Relaxed surfaces of SnLaS (P4/nmm)

Miller indices refer to the conventional cell with roughly a = 4.3 Å, c = 8.8 Å. A slab's termination, or an adsorbate's site, needn't be the most stable one. Unless it was free, the lattice is the bulk crystal's, which may come from another functional.

A (001) slab (4 La, 4 S and 4 Sn atoms), relaxed in r2SCAN+rVV10 with the first 4 atoms held:
12
Lattice="4.1173 0 0 0 4.1173 0 0 0 31.4543" pbc="T T F"
S 0 2.059 13.683
La 2.059 0 14.26
Sn 0 0 17.194
Sn 2.059 2.059 17.194
Sn 0 0 7.727
Sn 2.059 2.059 7.727
La 0 2.059 10.802
S 2.059 0 11.305
La 0 2.059 19.93
S 2.059 0 20.576
La 2.059 0 23.249
S 0 2.059 23.379

A (001) slab (4 La, 4 S and 4 Sn atoms), relaxed in r2SCAN+rVV10:
12
Lattice="4.1173 0 0 0 4.1173 0 0 0 32.0375" pbc="T T F"
S 0 2.059 7.779
La 2.059 0 8.435
Sn 0 0 11.333
Sn 2.059 2.059 11.333
La 0 2.059 14.269
S 2.059 0 14.844
S 0 2.059 17.194
La 2.059 0 17.768
Sn 0 0 20.704
Sn 2.059 2.059 20.704
La 0 2.059 23.602
S 2.059 0 24.259
